Relaxed point defects in MgZn2BeO4 (I-42m)

Each is one defect in a periodic cell, named by the atoms that it adds and removes. Nearby atoms may have rearranged, and its site needn't be the most stable one. Unless it was free, the lattice is the bulk crystal's, which may come from another functional.

One interstitial Zn atom (Be10Mg10O40Zn21, charge +2), loosely relaxed in r2SCAN:
81
Lattice="-4.3871 0 8.5902 -8.7742 4.3871 0 -6.5806 -6.5806 -4.2951" pbc="T T T"
O -7.817 -5.363 -3.362
O -9.743 -3.414 -3.329
Zn -10.981 -4.388 -2.152
Zn -6.641 -4.396 -2.169
Zn -13.163 -2.251 -2.186
Zn -10.925 -0.017 -2.155
Zn -8.784 -2.226 -2.112
O -10.016 -5.62 -0.976
O -14.429 -1.275 -1.026
O -7.525 1.21 -0.974
O -11.888 1.268 -1.025
O -11.944 -3.154 -0.94
O -7.545 -3.183 -0.919
O -9.999 -1.226 -0.925
O -5.593 -1.247 -0.922
Mg -13.167 0.005 -0.357
Be -15.379 -2.212 -0.053
Be -10.936 2.216 -0.058
Mg -8.825 -4.392 -0.023
Be -10.958 -2.21 -0.021
Be -6.591 -2.191 -0.02
Mg -8.721 -0.015 -0.032
Mg -4.374 0.042 -0.038
Be -6.577 2.182 -0.02
O -14.417 -3.202 0.896
O -16.371 -1.251 0.912
O -3.13 -1.187 0.894
O -9.953 1.237 0.888
O -5.607 1.222 0.946
O -7.546 3.153 0.912
O -5.529 -3.25 0.984
O -10.018 -3.145 0.968
O -7.529 -1.26 0.963
O -12.019 -1.147 0.971
Zn -13.181 -2.491 2.129
Zn -4.361 -1.911 2.124
Zn -13.163 -0.012 2.067
Zn -10.679 0.024 2.133
Zn -6.599 0.019 2.129
Zn -2.176 0.021 2.142
Zn -8.758 2.223 2.118
Zn -10.938 -4.415 2.156
Zn -17.583 -2.229 2.152
Zn -8.77 -2.206 2.153
Zn -15.637 -0.031 2.154
O -16.577 -3.42 3.327
O -12.157 0.979 3.34
O -7.833 0.964 3.308
O -9.763 3.396 3.312
O -9.714 -5.35 3.355
O -12.148 -3.436 3.38
O -7.814 -3.384 3.408
O -14.153 -1.004 3.355
O -9.726 -1.012 3.383
O -5.391 -0.944 3.364
Mg -6.589 2.156 4.249
Mg -10.959 -6.566 4.293
Be -13.169 -4.397 4.311
Be -8.785 -4.388 4.349
Mg -15.384 -2.229 4.321
Mg -10.957 -2.209 4.338
Mg -6.568 -2.174 4.34
Be -8.753 0.008 4.307
Be -4.391 0.024 4.308
Mg -10.951 2.214 4.314
Be -13.144 -0.013 4.485
O -9.757 0.954 5.236
O -5.351 0.997 5.244
O -12.205 3.414 5.232
O -9.74 -3.424 5.305
O -16.568 -0.973 5.277
O -12.186 -0.992 5.296
O -7.783 -0.931 5.253
O -14.106 0.975 5.265
Zn -8.759 -2.132 6.415
Zn -6.559 0.031 6.448
Zn -8.808 2.173 6.429
Zn -10.933 -0.018 6.461
Zn -13.138 2.211 6.465
O -5.584 -1.192 7.618
O -7.546 1.261 7.613

One interstitial Zn atom (Be10Mg10O40Zn21, charge +1, atomic moments summing to 0.6 μB), loosely relaxed in r2SCAN:
81
Lattice="-4.3871 0 8.5902 -8.7742 4.3871 0 -6.5806 -6.5806 -4.2951" pbc="T T T"
O -7.818 -5.366 -3.359
O -9.747 -3.426 -3.333
Zn -10.98 -4.399 -2.152
Zn -6.639 -4.394 -2.17
Zn -13.165 -2.251 -2.18
Zn -10.933 -0.018 -2.156
Zn -8.788 -2.23 -2.122
O -10.012 -5.622 -0.971
O -14.429 -1.273 -1.026
O -7.526 1.212 -0.972
O -11.891 1.272 -1.028
O -11.94 -3.162 -0.946
O -7.549 -3.179 -0.928
O -9.999 -1.232 -0.934
O -5.596 -1.241 -0.93
Mg -13.167 0.007 -0.341
Be -10.939 2.216 -0.056
Mg -8.816 -4.394 -0.026
Be -15.373 -2.213 -0.048
Be -10.956 -2.215 -0.026
Be -6.593 -2.189 -0.025
Mg -8.729 -0.014 -0.039
Mg -4.377 0.035 -0.038
Be -6.578 2.18 -0.019
O -14.413 -3.206 0.896
O -16.37 -1.255 0.908
O -12.003 -1.157 0.946
O -3.131 -1.186 0.892
O -9.951 1.24 0.883
O -5.609 1.218 0.941
O -7.546 3.151 0.914
O -10.012 -3.151 0.958
O -5.545 -3.234 0.962
O -7.535 -1.252 0.951
Zn -13.175 -2.46 2.129
Zn -8.77 -2.203 2.148
Zn -4.362 -1.937 2.126
Zn -13.165 -0.01 2.08
Zn -10.704 0.024 2.13
Zn -6.598 0.012 2.128
Zn -2.179 0.013 2.143
Zn -8.762 2.216 2.12
Zn -10.939 -4.408 2.154
Zn -17.575 -2.217 2.156
Zn -15.616 -0.03 2.154
O -16.58 -3.422 3.332
O -7.826 0.965 3.31
O -9.758 3.397 3.316
O -9.721 -5.35 3.36
O -12.153 -3.443 3.381
O -7.823 -3.386 3.406
O -14.155 -1.004 3.394
O -9.718 -1.005 3.38
O -5.386 -0.938 3.366
O -12.157 0.981 3.378
Mg -10.96 -6.569 4.297
Be -13.169 -4.403 4.309
Be -8.79 -4.386 4.345
Mg -15.389 -2.231 4.328
Mg -10.961 -2.201 4.324
Mg -6.565 -2.181 4.329
Be -8.749 0.007 4.305
Be -4.388 0.022 4.309
Mg -10.944 2.218 4.322
Mg -6.584 2.157 4.253
Be -13.144 -0.009 4.496
O -7.777 -0.934 5.247
O -9.746 0.957 5.238
O -5.347 0.995 5.244
O -12.2 3.421 5.238
O -9.748 -3.419 5.296
O -16.579 -0.973 5.276
O -12.183 -0.992 5.303
O -14.109 0.98 5.278
Zn -8.762 -2.133 6.409
Zn -6.558 0.029 6.446
Zn -8.801 2.179 6.434
Zn -10.932 -0.009 6.457
Zn -13.137 2.215 6.465
O -5.585 -1.191 7.621
O -7.547 1.254 7.616

One interstitial Be atom (Be11Mg10O40Zn20, charge +2), relaxed in r2SCAN:
81
Lattice="-4.3871 0 8.5902 -8.7742 4.3871 0 -6.5806 -6.5806 -4.2951" pbc="T T T"
O -7.841 -5.354 -3.36
O -9.749 -3.375 -3.317
Zn -10.968 -4.383 -2.155
Zn -6.661 -4.39 -2.159
Zn -13.209 -2.234 -2.181
Zn -8.782 -2.167 -2.144
O -10.005 -5.59 -0.953
O -11.942 -3.132 -0.956
O -14.457 -1.266 -1.013
O -7.497 1.242 -1.012
O -7.589 -3.131 -0.941
O -5.582 -1.245 -0.933
O -10.065 -1.04 -0.873
O -11.892 1.037 -0.863
Mg -8.785 -4.389 0.014
Be -10.975 -2.266 -0.007
Be -15.387 -2.209 -0.015
Be -6.584 -2.193 0.028
Mg -13.402 -0.027 -0.007
Be -10.978 0.003 0.016
Mg -8.558 0.016 -0.004
Mg -4.384 0.025 0.005
Mg -0.023 0.009 -0.001
Be -6.566 2.207 -0.028
Be -10.98 2.28 0.005
O -14.355 -3.124 0.939
O -10.017 -3.134 0.946
O -3.163 -1.237 0.945
O -11.889 -1.042 0.886
O -10.062 1.042 0.885
O -7.607 3.118 0.932
O -5.655 -3.156 0.995
O -16.327 -1.22 0.952
O -7.523 -1.239 0.996
O -5.617 1.239 0.95
Zn -10.987 -4.386 2.142
Zn -4.4 -2.188 2.149
Zn -17.562 -2.171 2.165
Zn -13.165 -2.173 2.157
Zn -8.771 -2.207 2.16
Zn -15.399 -0.004 2.189
Zn -6.548 0.016 2.165
Zn -2.211 0.014 2.159
Zn -8.787 2.175 2.164
Zn -10.951 -0.007 2.428
O -9.779 -5.341 3.344
O -16.577 -3.408 3.323
O -12.19 -3.379 3.332
O -5.34 -0.953 3.34
O -14.115 -0.949 3.341
O -7.818 0.954 3.336
O -9.774 3.381 3.326
O -7.821 -3.414 3.38
O -9.72 -1.031 3.419
O -12.2 1.024 3.392
Mg -15.346 -2.217 4.249
Be -13.177 -4.366 4.292
Be -8.81 -4.397 4.291
Mg -6.583 -2.147 4.269
Be -13.16 0.023 4.306
Be -8.75 -0.009 4.336
Be -4.39 0.019 4.301
Mg -6.592 2.196 4.281
Mg -10.969 -2.236 4.361
Mg -10.981 2.237 4.364
O -16.616 -1.04 5.2
O -14.129 1.018 5.223
O -9.721 0.982 5.241
O -5.373 0.992 5.241
O -9.735 -3.446 5.314
O -12.196 -0.954 5.272
O -7.787 -0.983 5.305
O -12.211 3.454 5.274
Zn -15.386 -0.006 6.183
Zn -10.907 -0.014 6.424
Zn -13.157 2.213 6.445
Zn -8.758 2.22 6.427
Zn -8.765 -2.204 6.46
Zn -6.571 0.038 6.457
O -5.635 -1.244 7.65
O -7.557 1.252 7.64

O in place of one Mg atom (Be10Mg9O41Zn20, charge -2), loosely relaxed in r2SCAN:
80
Lattice="-4.3871 0 8.5902 -8.7742 4.3871 0 -6.5806 -6.5806 -4.2951" pbc="T T T"
O -9.847 -3.329 -3.353
O -8.024 -5.182 -3.197
Zn -6.595 -4.463 -2.21
Zn -13.218 -2.188 -2.217
Zn -10.964 -4.391 -2.139
Zn -8.791 -2.242 -2.127
Zn -10.926 0.021 -2.095
O -11.939 -3.15 -0.954
O -14.423 -1.264 -0.96
O -10.001 -5.623 -0.944
O -7.552 -3.183 -0.935
O -9.985 -1.236 -0.917
O -5.608 -1.242 -0.932
O -12.033 1.116 -0.907
O -7.519 1.181 -0.925
Mg -8.781 -4.42 0.016
Be -15.391 -2.221 -0.004
Be -10.979 -2.219 0.012
Be -6.594 -2.221 0.006
Mg -13.232 -0.077 0.024
Mg -4.326 -0.053 -0.01
Mg -8.765 -0.012 0.02
Be -11.015 2.12 -0.008
Be -6.534 2.135 0.054
O -14.401 -3.192 0.944
O -10.012 -3.179 0.972
O -5.642 -3.204 0.967
O -16.334 -1.263 0.976
O -11.975 -1.262 0.975
O -3.182 -1.295 0.977
O -7.559 -1.243 0.964
O -5.516 1.128 0.951
O -10.029 1.16 0.959
O -7.366 2.95 1.108
Zn -6.59 0.005 2.142
Zn -2.166 -0.025 2.093
Zn -8.814 2.227 2.072
Zn -11.082 -4.433 2.151
Zn -17.624 -2.302 2.168
Zn -13.209 -2.221 2.169
Zn -8.767 -2.229 2.174
Zn -4.422 -2.235 2.158
Zn -10.979 -0.054 2.154
Zn -15.422 0.005 2.185
O -9.303 -4.917 3.107
O -14.165 -0.971 3.348
O -5.35 -0.969 3.32
O -12.207 0.922 3.338
O -7.853 0.936 3.323
O -9.772 3.381 3.344
O -10.405 -5.979 3.366
O -16.574 -3.44 3.351
O -12.218 -3.402 3.362
O -7.661 -3.259 3.441
O -9.762 -1.01 3.364
Mg -6.627 2.195 4.215
Be -13.222 -4.352 4.34
Mg -10.972 -2.229 4.317
Mg -15.433 -2.148 4.291
Be -13.175 -0.019 4.326
Be -8.775 -0.017 4.307
Be -4.391 0.004 4.265
Mg -10.995 2.158 4.268
Be -8.638 -4.223 4.392
Mg -6.478 -2.093 4.44
O -9.779 0.958 5.247
O -5.413 0.97 5.168
O -12.221 3.365 5.196
O -9.726 -3.392 5.29
O -12.193 -1.009 5.265
O -16.567 -0.908 5.295
O -7.814 -0.925 5.305
O -14.076 0.958 5.301
Zn -8.79 2.168 6.439
Zn -8.736 -2.184 6.481
Zn -10.972 -0.031 6.455
Zn -6.471 0.042 6.546
Zn -13.116 2.272 6.577
O -5.809 -1.425 7.532
O -7.568 1.242 7.64

O in place of one Mg atom (Be10Mg9O41Zn20, charge -4), loosely relaxed in r2SCAN:
80
Lattice="-4.3871 0 8.5902 -8.7742 4.3871 0 -6.5806 -6.5806 -4.2951" pbc="T T T"
O -9.839 -3.316 -3.361
O -8.015 -5.183 -3.193
Zn -13.187 -2.152 -2.253
Zn -6.572 -4.434 -2.232
Zn -10.955 -4.391 -2.14
Zn -8.792 -2.227 -2.122
Zn -10.921 0.101 -2.111
O -9.96 -5.593 -0.967
O -11.94 -3.136 -0.985
O -14.451 -1.311 -1.013
O -7.561 -3.191 -0.939
O -10.003 -1.218 -0.94
O -5.636 -1.248 -0.946
O -12.217 0.964 -0.867
O -7.516 1.198 -0.896
Mg -4.339 -0.065 -0.05
Be -11.162 1.995 -0.089
Be -15.411 -2.252 -0.025
Be -10.978 -2.218 0.013
Be -6.615 -2.223 0.012
Mg -8.774 -0.019 -0.005
Mg -8.769 -4.426 0.093
Mg -13.376 -0.164 0.114
Be -6.504 2.126 0.07
O -14.39 -3.22 0.926
O -16.277 -1.3 0.936
O -3.2 -1.319 0.934
O -10.05 1.174 0.892
O -5.722 -3.21 1.013
O -10.014 -3.132 0.957
O -12.001 -1.282 0.981
O -7.581 -1.242 0.961
O -5.509 1.102 0.966
O -7.343 2.958 1.107
Zn -8.81 2.228 2.032
Zn -10.972 -0.06 2.114
Zn -2.181 -0.032 2.078
Zn -13.188 -2.286 2.181
Zn -8.717 -2.303 2.248
Zn -4.48 -2.241 2.171
Zn -6.601 -0.046 2.178
Zn -10.877 -4.613 2.32
Zn -17.769 -2.163 2.333
Zn -15.566 0.027 2.295
O -8.968 -4.665 2.882
O -14.155 -0.989 3.311
O -9.76 -0.987 3.336
O -5.318 -0.939 3.345
O -12.196 0.916 3.293
O -7.866 0.963 3.298
O -9.787 3.347 3.3
O -12.175 -3.451 3.359
O -16.582 -3.436 3.352
O -7.468 -3.023 3.628
Mg -6.599 2.185 4.214
Be -8.53 -4.129 4.31
Mg -10.94 -2.236 4.277
Mg -15.423 -2.141 4.266
Be -13.164 -0.024 4.312
Be -8.784 0.009 4.317
Be -4.352 0.044 4.273
Mg -11.032 2.175 4.267
Be -13.211 -4.341 4.35
Mg -6.334 -1.939 4.755
O -5.373 1.018 5.134
O -12.161 -1.05 5.237
O -9.824 0.995 5.241
O -12.184 3.404 5.161
O -9.703 -3.388 5.251
O -16.538 -0.887 5.255
O -7.872 -0.794 5.348
O -13.962 0.905 5.324
Zn -11.006 -0.013 6.442
Zn -8.794 2.165 6.434
Zn -8.689 -2.16 6.456
Zn -6.203 0.13 6.786
Zn -13.043 2.557 6.828
O -6.181 -1.787 7.151
O -4.299 0.099 7.458
O -7.561 1.254 7.667

O in place of one Mg atom (Be10Mg9O41Zn20, charge -1, atomic moments summing to 0.9 μB), loosely relaxed in r2SCAN:
80
Lattice="-4.3871 0 8.5902 -8.7742 4.3871 0 -6.5806 -6.5806 -4.2951" pbc="T T T"
O -9.819 -3.338 -3.358
O -8.015 -5.195 -3.218
Zn -6.568 -4.465 -2.238
Zn -10.965 -4.388 -2.154
Zn -13.214 -2.194 -2.221
Zn -8.768 -2.217 -2.147
Zn -10.931 0.015 -2.106
O -10.005 -5.628 -0.951
O -11.931 -3.158 -0.953
O -7.524 -3.17 -0.972
O -14.419 -1.263 -0.967
O -5.594 -1.234 -0.951
O -7.518 1.189 -0.95
O -9.976 -1.237 -0.929
O -12.027 1.109 -0.919
Mg -8.755 -4.402 -0.056
Be -15.379 -2.218 -0.02
Be -10.967 -2.209 -0.005
Be -6.575 -2.21 -0.017
Mg -13.219 -0.08 0.022
Mg -8.757 -0.002 0.009
Mg -4.33 -0.039 -0.021
Be -11.013 2.122 -0.02
Be -6.538 2.134 0.023
O -14.404 -3.179 0.944
O -5.525 1.145 0.937
O -9.967 -3.193 0.964
O -5.626 -3.189 0.957
O -11.953 -1.269 0.973
O -3.181 -1.282 0.962
O -16.347 -1.228 0.966
O -7.539 -1.231 0.951
O -10.021 1.171 0.953
O -7.383 2.957 1.078
Zn -11.051 -4.355 2.1
Zn -17.545 -2.272 2.105
Zn -8.757 -2.178 2.149
Zn -4.417 -2.205 2.149
Zn -10.985 -0.026 2.15
Zn -6.576 0.014 2.141
Zn -2.175 -0.032 2.088
Zn -8.814 2.224 2.086
Zn -13.195 -2.221 2.16
Zn -15.374 0.008 2.154
O -9.613 -5.215 3.308
O -16.588 -3.413 3.337
O -14.152 -0.973 3.331
O -9.757 -0.99 3.343
O -5.362 -0.971 3.348
O -12.212 0.95 3.334
O -7.833 0.954 3.324
O -9.78 3.392 3.348
O -12.188 -3.413 3.353
O -7.757 -3.362 3.369
O -10.413 -6.009 4.205
Mg -6.612 2.195 4.24
Be -13.221 -4.351 4.316
Mg -15.401 -2.158 4.287
Mg -10.967 -2.197 4.311
Be -13.173 -0.008 4.307
Be -8.774 -0.006 4.294
Be -4.393 0.008 4.284
Mg -11.006 2.173 4.285
Be -8.666 -4.263 4.386
Mg -6.543 -2.151 4.372
O -12.19 -0.983 5.246
O -9.772 0.969 5.234
O -5.379 0.98 5.236
O -9.72 -3.388 5.254
O -16.563 -0.924 5.267
O -7.818 -0.945 5.267
O -14.107 0.955 5.262
O -12.22 3.404 5.258
Zn -10.959 -0.024 6.443
Zn -8.793 2.173 6.432
Zn -8.732 -2.193 6.473
Zn -6.52 0.012 6.523
Zn -13.154 2.228 6.548
O -5.816 -1.426 7.516
O -7.566 1.251 7.624

O in place of one Mg atom (Be10Mg9O41Zn20, charge -3, atomic moments summing to 0.9 μB), loosely relaxed in r2SCAN:
80
Lattice="-4.3871 0 8.5902 -8.7742 4.3871 0 -6.5806 -6.5806 -4.2951" pbc="T T T"
O -9.839 -3.316 -3.362
O -7.998 -5.176 -3.194
Zn -6.577 -4.429 -2.207
Zn -13.199 -2.153 -2.227
Zn -10.961 -4.38 -2.145
Zn -8.789 -2.23 -2.124
Zn -10.92 0.077 -2.099
O -9.972 -5.6 -0.974
O -11.933 -3.127 -0.974
O -14.439 -1.281 -0.977
O -7.554 -3.176 -0.932
O -9.989 -1.216 -0.931
O -5.609 -1.241 -0.937
O -12.134 1.027 -0.868
O -7.516 1.199 -0.912
Be -15.4 -2.228 0.001
Be -10.968 -2.213 0.013
Be -6.598 -2.213 0.013
Mg -4.322 -0.057 -0.023
Mg -8.768 -0.007 0.005
Be -11.106 2.038 -0.012
Mg -8.776 -4.419 0.053
Mg -13.304 -0.128 0.085
Be -6.517 2.14 0.061
O -14.392 -3.194 0.947
O -10.039 1.167 0.941
O -5.674 -3.201 0.994
O -10.003 -3.148 0.962
O -16.308 -1.269 0.968
O -11.976 -1.269 0.986
O -3.182 -1.305 0.973
O -7.563 -1.228 0.96
O -5.508 1.123 0.952
O -7.347 2.97 1.109
Zn -8.803 2.233 2.048
Zn -2.152 -0.023 2.089
Zn -8.743 -2.264 2.198
Zn -13.185 -2.245 2.185
Zn -4.443 -2.24 2.17
Zn -10.963 -0.066 2.151
Zn -15.485 0.014 2.234
Zn -6.59 -0.003 2.155
Zn -10.967 -4.556 2.261
Zn -17.734 -2.21 2.276
O -9.226 -4.85 3.03
O -16.587 -3.43 3.346
O -14.153 -0.972 3.336
O -5.331 -0.947 3.324
O -12.189 0.923 3.322
O -7.852 0.961 3.313
O -9.762 3.369 3.325
O -12.193 -3.431 3.36
O -9.745 -0.999 3.362
O -7.572 -3.156 3.509
Mg -6.608 2.212 4.214
Be -8.617 -4.206 4.331
Mg -10.949 -2.236 4.298
Mg -15.43 -2.139 4.274
Be -13.16 -0.013 4.326
Be -8.762 0 4.318
Be -4.36 0.034 4.252
Mg -10.99 2.168 4.268
Be -13.208 -4.344 4.351
Mg -6.411 -2.025 4.559
O -5.378 1.019 5.129
O -12.179 3.396 5.153
O -9.705 -3.38 5.281
O -12.171 -1.025 5.252
O -16.546 -0.89 5.276
O -7.813 -0.855 5.327
O -14.012 0.952 5.314
O -9.788 0.973 5.251
Zn -8.794 2.175 6.444
Zn -8.693 -2.167 6.473
Zn -10.984 -0.022 6.453
Zn -6.334 0.11 6.636
Zn -13.067 2.422 6.673
O -6.063 -1.663 7.316
O -4.347 0.048 7.464
O -7.559 1.253 7.658

O in place of one Mg atom (Be10Mg9O41Zn20, charge +1, atomic moments summing to 0.9 μB), loosely relaxed in r2SCAN:
80
Lattice="-4.3871 0 8.5902 -8.7742 4.3871 0 -6.5806 -6.5806 -4.2951" pbc="T T T"
O -7.588 -5.285 -3.501
O -9.683 -3.466 -3.355
Zn -10.954 -4.405 -2.148
Zn -6.484 -4.341 -2.058
Zn -13.2 -2.207 -2.146
Zn -8.754 -2.199 -2.145
Zn -10.951 0.005 -2.128
O -9.932 -5.641 -1.013
O -11.917 -3.173 -0.965
O -9.98 -1.235 -0.961
O -7.531 1.209 -0.957
O -7.555 -3.188 -0.944
O -14.399 -1.244 -0.915
O -5.609 -1.228 -0.934
O -11.98 1.176 -0.942
Mg -8.769 -4.415 0.003
Be -15.38 -2.217 0.025
Be -10.959 -2.199 -0.018
Be -6.58 -2.197 0.021
Mg -13.17 -0.027 0.036
Mg -8.761 -0.006 0.003
Mg -4.35 -0.011 -0.028
Be -10.988 2.138 0.007
Be -6.545 2.141 0.001
O -9.98 -3.187 0.949
O -11.924 -1.239 0.948
O -3.143 -1.223 0.941
O -5.552 1.178 0.946
O -14.397 -3.174 0.954
O -5.625 -3.186 0.975
O -16.382 -1.252 1.023
O -7.552 -1.238 0.965
O -10.006 1.199 0.95
O -7.39 2.982 1.085
Zn -11.066 -4.335 2.052
Zn -4.385 -2.2 2.136
Zn -13.196 -2.149 2.117
Zn -2.135 -0.054 2.097
Zn -6.573 -0.001 2.144
Zn -8.793 2.191 2.113
Zn -17.595 -2.258 2.2
Zn -8.781 -2.193 2.151
Zn -15.376 -0.01 2.174
Zn -10.965 -0.011 2.154
O -12.193 -3.363 3.29
O -9.745 -0.979 3.342
O -5.347 -0.983 3.331
O -12.196 0.964 3.335
O -7.818 0.96 3.323
O -9.745 3.411 3.334
O -7.867 -3.461 3.368
O -16.572 -3.405 3.368
O -14.151 -0.977 3.359
O -9.981 -5.292 3.51
Be -13.189 -4.305 4.142
O -10.968 -6.085 4.292
Mg -15.349 -2.197 4.337
Mg -10.967 -2.178 4.295
Mg -6.581 -2.199 4.288
Be -13.165 -0.001 4.299
Be -8.771 -0.002 4.285
Be -4.374 -0.017 4.262
Mg -10.977 2.182 4.291
Mg -6.608 2.195 4.252
Be -8.738 -4.302 4.456
O -12.192 -0.975 5.249
O -7.801 -0.967 5.235
O -14.136 0.963 5.245
O -9.75 0.969 5.246
O -5.354 0.972 5.193
O -9.741 -3.365 5.303
O -16.601 -0.968 5.278
O -12.197 3.419 5.26
Zn -10.961 -0.016 6.439
Zn -6.529 -0.015 6.424
Zn -8.792 2.186 6.434
Zn -8.738 -2.144 6.476
Zn -13.147 2.185 6.465
O -5.768 -1.404 7.502
O -7.516 1.229 7.601

O in place of one Zn atom (Be10Mg10O41Zn19, charge +2), loosely relaxed in r2SCAN:
80
Lattice="-4.3871 0 8.5902 -8.7742 4.3871 0 -6.5806 -6.5806 -4.2951" pbc="T T T"
O -7.91 -5.465 -3.454
O -9.728 -3.438 -3.322
Zn -13.044 -2.246 -2.294
O -6.196 -4.313 -2.231
Zn -10.932 0.016 -2.176
Zn -10.964 -4.391 -2.125
Zn -8.778 -2.207 -2.126
O -14.206 -0.756 -1.429
O -11.991 -3.144 -0.963
O -10.017 -1.219 -0.966
O -11.873 1.254 -0.969
O -9.998 -5.619 -0.949
O -5.612 -1.195 -0.912
O -7.567 1.224 -0.941
O -7.624 -3.032 -0.835
Mg -8.766 -4.403 -0.02
Be -10.986 -2.191 -0.017
Mg -8.785 -0.002 0.006
Mg -4.384 0.031 0.047
Mg -13.08 0.131 0.037
Be -10.921 2.209 0.017
Be -6.593 2.177 0.001
Be -6.583 -2.15 0.051
Be -15.601 -2.411 0.222
O -10.015 -3.175 0.928
O -14.412 -3.147 0.935
O -11.968 -1.216 0.913
O -5.611 -3.15 0.967
O -16.33 -1.238 0.961
O -7.568 -1.206 0.998
O -3.157 -1.224 0.967
O -9.997 1.212 0.979
O -5.625 1.24 0.976
O -7.572 3.166 0.96
Zn -10.978 -4.39 2.126
Zn -13.14 -2.193 2.135
Zn -8.809 -2.208 2.138
Zn -15.327 -0.004 2.147
Zn -17.593 -2.239 2.156
Zn -4.378 -2.175 2.176
Zn -10.952 -0.045 2.158
Zn -6.592 0.02 2.17
Zn -2.184 0.024 2.15
Zn -8.777 2.183 2.16
O -9.734 -5.353 3.346
O -16.579 -3.425 3.338
O -12.19 -3.432 3.338
O -7.828 -3.433 3.345
O -14.118 -0.987 3.316
O -5.37 -0.967 3.342
O -12.197 0.935 3.312
O -9.776 -1.045 3.39
O -7.839 0.951 3.363
O -9.765 3.41 3.37
Be -8.613 -4.556 4.15
Be -13.178 -4.395 4.283
Mg -15.28 -2.249 4.251
Mg -11.039 -2.215 4.339
Mg -6.588 -2.192 4.281
Be -13.166 -0.009 4.28
Be -8.806 -0.025 4.306
Be -4.397 -0.004 4.292
Mg -11.015 2.142 4.281
Mg -6.605 2.181 4.289
O -16.487 -0.995 5.168
O -14.132 0.975 5.21
O -5.373 0.97 5.245
O -12.197 3.403 5.236
O -12.217 -0.974 5.271
O -7.822 -0.996 5.256
O -9.772 0.955 5.251
O -9.771 -3.497 5.473
Zn -6.568 -0.01 6.445
Zn -13.175 2.172 6.429
Zn -8.807 2.156 6.442
Zn -10.996 -0.001 6.465
Zn -8.713 -2.083 6.565
O -5.592 -1.224 7.632
O -7.574 1.22 7.611
Mg -13.156 4.384 8.584

O in place of one Zn atom (Be10Mg10O41Zn19, charge -2), loosely relaxed in r2SCAN:
80
Lattice="-4.3871 0 8.5902 -8.7742 4.3871 0 -6.5806 -6.5806 -4.2951" pbc="T T T"
Mg -6.57 -6.412 -4.157
O -7.944 -5.343 -3.405
O -9.794 -3.391 -3.386
Zn -13.059 -2.143 -2.284
Zn -10.96 -4.371 -2.162
Zn -8.735 -2.278 -2.16
Zn -10.975 0.011 -2.192
O -14.247 -0.644 -1.695
O -11.944 -3.15 -0.984
O -10.011 -1.207 -0.999
O -5.605 -1.202 -0.953
O -7.576 1.215 -0.957
O -11.883 1.286 -0.987
O -10.021 -5.596 -0.944
O -7.629 -3.052 -0.848
O -14.221 -1.608 -0.488
Mg -13.184 0.045 -0.131
Mg -8.737 -4.374 -0.047
Mg -13.207 -4.322 0.008
Be -10.965 -2.17 -0.038
Be -6.618 -2.187 -0.023
Mg -8.795 -0.016 -0.012
Mg -4.392 -0.022 0.034
Be -10.949 2.238 0.002
Be -6.616 2.195 0.011
Be -15.48 -2.319 0.14
O -10.021 -3.161 0.929
O -5.586 -3.142 0.913
O -11.919 -1.178 0.91
O -9.986 1.238 0.945
O -16.398 -1.26 0.987
O -7.554 -1.156 0.989
O -3.157 -1.222 0.984
O -5.626 1.228 0.96
O -7.566 3.181 0.963
O -14.477 -3.266 1.099
Zn -10.979 -4.381 2.131
Zn -13.145 -2.172 2.071
Zn -8.797 -2.185 2.119
Zn -4.408 -2.187 2.134
Zn -15.324 -0.002 2.054
Zn -10.978 0.016 2.13
Zn -2.153 0.085 2.144
Zn -8.801 2.226 2.15
Zn -17.626 -2.206 2.174
Zn -6.608 0.04 2.181
O -7.733 -3.391 3.22
O -9.746 -5.327 3.322
O -12.232 -3.414 3.289
O -14.104 -0.951 3.27
O -9.773 -0.959 3.32
O -5.373 -0.957 3.336
O -12.209 0.977 3.321
O -16.633 -3.423 3.352
O -7.837 1.016 3.361
O -9.807 3.39 3.376
Be -8.73 -4.319 4.23
Mg -15.314 -2.195 4.179
Be -13.196 -4.405 4.29
Mg -10.988 -2.26 4.31
Mg -6.614 -2.18 4.281
Be -13.169 0 4.266
Be -8.806 -0.003 4.295
Be -4.415 0.023 4.288
Mg -11.036 2.183 4.301
O -9.597 -3.312 5.056
O -16.464 -0.943 5.1
O -12.219 -0.984 5.216
O -7.807 -0.937 5.245
O -9.826 0.944 5.231
O -14.125 1.004 5.223
O -5.395 0.998 5.227
O -12.24 3.416 5.247
Zn -8.845 -2.249 6.413
Zn -11.017 -0.052 6.446
Zn -6.585 0.006 6.459
Zn -8.884 2.084 6.498
Zn -13.205 2.219 6.479
O -7.619 1.19 7.628
O -5.567 -1.148 7.684
